Relaxed surfaces of TaSnFe (F-43m)

Miller indices refer to the conventional cell with roughly a = 6.0 Å. A slab's termination, or an adsorbate's site, needn't be the most stable one. Unless it was free, the lattice is the bulk crystal's, which may come from another functional.

A (100) slab (8 Fe, 8 Sn and 8 Ta atoms, net moment 7.8 μB), relaxed in r2SCAN:
24
Lattice="6.0074 0 0 0 6.0074 0 0 0 26.9147" pbc="T T F"
Fe 1.502 4.506 7.392
Sn 3.265 0.261 8.83
Sn 5.746 2.743 8.83
Ta 2.671 3.336 9.243
Ta 0.332 5.675 9.243
Fe 1.502 1.502 10.426
Fe 4.506 4.506 10.426
Ta 0.033 3.037 11.828
Ta 2.97 5.974 11.828
Sn 5.978 0.029 12.059
Sn 3.033 2.974 12.059
Fe 1.502 4.506 13.44
Fe 4.506 1.502 13.475
Sn 0.029 3.033 14.856
Sn 2.974 5.978 14.856
Ta 5.974 0.033 15.087
Ta 3.037 2.97 15.087
Fe 1.502 1.502 16.489
Fe 4.506 4.506 16.489
Ta 3.336 0.332 17.672
Ta 5.675 2.671 17.672
Sn 2.743 3.265 18.085
Sn 0.261 5.746 18.085
Fe 4.506 1.502 19.523

A (100) slab (8 Fe, 8 Sn and 8 Ta atoms, net moment 8.5 μB), relaxed in r2SCAN with the first 12 atoms held:
24
Lattice="6.0074 0 0 0 6.0074 0 0 0 25.4129" pbc="T T F"
Fe 1.502 1.502 10.454
Fe 4.506 4.506 10.454
Sn 0 0 11.956
Ta 3.004 0 11.956
Ta 0 3.004 11.956
Sn 3.004 3.004 11.956
Fe 4.506 1.502 13.457
Fe 1.502 4.506 13.457
Ta 0 0 14.959
Sn 3.004 0 14.959
Sn 0 3.004 14.959
Ta 3.004 3.004 14.959
Fe 4.506 1.502 7.437
Fe 1.502 4.506 7.436
Sn 3.003 0 8.92
Sn 0 3.004 8.92
Ta 0 0 9.028
Ta 3.003 3.004 9.028
Fe 1.502 1.502 16.505
Fe 4.506 4.506 16.505
Ta 3.392 0.388 17.734
Ta 5.619 2.615 17.734
Sn 2.717 3.291 18.012
Sn 0.287 5.72 18.012

A (111) slab (4 Fe, 4 Sn and 4 Ta atoms, net moment 4 μB), relaxed in r2SCAN with the first 6 atoms held:
12
Lattice="4.2478 0 0 -2.1239 3.6787 0 0 0 27.0392" pbc="T T F"
Sn 2.124 1.226 10.918
Fe 0 0 11.785
Ta 0 2.452 12.653
Sn 0 0 14.387
Fe 0 2.452 15.254
Ta 2.124 1.226 16.121
Sn 0 2.452 7.584
Fe 2.124 1.226 8.326
Ta 0 0 9.199
Sn 0 2.452 17.842
Fe 2.124 1.226 18.773
Ta 0 0 19.454

A (110) slab (5 Fe, 5 Sn and 5 Ta atoms, net moment 4.9 μB), relaxed in r2SCAN:
15
Lattice="4.2478 0 0 0 6.0074 0 0 0 23.3957" pbc="T T F"
Fe 2.124 1.476 7.399
Sn 0 3.017 7.386
Ta 0 5.911 7.631
Sn 2.124 0.025 9.624
Ta 2.124 3.027 9.572
Fe 0 4.535 9.566
Ta 0 0.013 11.698
Fe 2.124 1.538 11.698
Sn 0 3.017 11.698
Sn 2.124 0.025 13.772
Ta 2.124 3.027 13.824
Fe 0 4.535 13.829
Ta 0 5.911 15.765
Fe 2.124 1.476 15.997
Sn 0 3.017 16.01

A (210) slab (16 Fe, 16 Sn and 16 Ta atoms, net moment 17.2 μB), relaxed in r2SCAN with the first 16 atoms held:
48
Lattice="7.3575 0 0 -2.4525 10.9679 0 0 0 25.6463" pbc="T T F"
Sn 2.452 2.194 11.48
Ta 3.679 4.936 11.48
Sn 4.905 7.678 11.48
Ta -1.226 10.419 11.48
Fe 0 1.645 12.152
Fe 2.452 7.129 12.152
Ta 4.905 1.097 12.823
Sn 6.131 3.839 12.823
Ta 0 6.581 12.823
Sn 1.226 9.323 12.823
Fe 3.679 3.29 13.495
Fe -1.226 8.774 13.495
Sn 0 0 14.166
Ta 1.226 2.742 14.166
Sn 2.452 5.484 14.166
Ta 3.679 8.226 14.166
Sn 1.274 2.073 7.679
Fe 6.087 1.974 8.012
Ta 2.706 10.349 7.989
Fe 1.292 7.802 8.134
Sn 4.955 4.439 8.65
Sn -0.142 10.001 8.669
Ta 3.767 1.63 8.937
Ta -1.214 7.088 8.934
Fe 2.421 3.837 9.323
Fe 4.772 9.294 9.303
Ta -0.049 3.276 10.133
Sn 1.239 6.009 10.115
Ta 2.384 8.752 10.196
Sn 6.172 0.537 10.277
Fe 1.22 10.934 10.75
Fe -1.224 5.501 10.791
Fe 0.003 4.919 14.918
Fe 2.444 10.414 14.865
Ta 4.93 4.309 15.429
Sn -1.212 7.157 15.351
Sn 3.571 1.633 15.536
Ta 0.006 9.822 15.527
Fe 1.146 0.979 16.302
Fe 3.808 6.505 16.343
Ta 6.033 0.674 16.689
Ta 1.222 5.996 16.736
Sn 2.479 8.756 16.898
Sn 0.156 3.271 17.025
Fe 4.859 2.956 17.525
Ta 5.964 5.636 17.61
Fe -0.082 8.008 17.605
Sn -1.904 9.876 17.922

A (311) slab (18 Fe, 18 Sn and 18 Ta atoms, net moment 17 μB), relaxed in r2SCAN with the first 21 atoms held:
54
Lattice="7.3575 0 0 3.6787 12.201 0 0 0 25.7677" pbc="T T F"
Fe 2.452 3.697 11.073
Fe 3.679 7.764 11.073
Fe 4.905 11.831 11.073
Sn 6.131 0.37 11.525
Sn 7.357 4.437 11.525
Sn 8.584 8.504 11.525
Ta 1.226 1.849 12.431
Ta 2.452 5.916 12.431
Ta 3.679 9.983 12.431
Fe 6.131 2.588 12.884
Fe 7.357 6.655 12.884
Fe 8.584 10.722 12.884
Sn 3.679 3.328 13.337
Sn 4.905 7.395 13.337
Sn 6.131 11.462 13.337
Ta 4.905 0.739 14.242
Ta 6.131 4.806 14.242
Ta 7.357 8.873 14.242
Fe 2.452 1.479 14.695
Fe 3.679 5.546 14.695
Fe 4.905 9.613 14.695
Fe 1.302 1.727 7.451
Fe 3.807 10.041 7.452
Sn 6.257 2.547 7.967
Sn 8.709 10.694 7.975
Sn 7.726 6.541 8.098
Ta 1.302 3.931 8.927
Ta 2.609 8.2 8.913
Ta 3.759 12.179 8.916
Fe 4.96 0.731 9.234
Fe 6.191 4.81 9.211
Fe 7.451 8.827 9.217
Sn 3.679 5.548 9.691
Sn 2.526 1.43 9.766
Sn 5.015 9.604 9.757
Ta 4.899 2.983 10.635
Ta 6.118 7.008 10.655
Ta 7.374 11.086 10.652
Sn 8.511 6.315 15
Sn 7.428 2.259 15.135
Sn 9.84 10.272 15.132
Ta 3.606 7.697 15.938
Ta 4.685 11.89 15.946
Ta 4.906 2.923 15.998
Ta 2.351 3.848 16.01
Ta 7.335 11.094 16.043
Fe 5.796 0.443 16.547
Fe 7.261 4.583 16.647
Fe 8.524 8.438 16.622
Sn 5.952 8.758 17.092
Sn 4.778 5.407 17.258
Sn 3.114 1.39 17.489
Ta 2.024 6.147 17.561
Fe 5.876 11.231 18.031
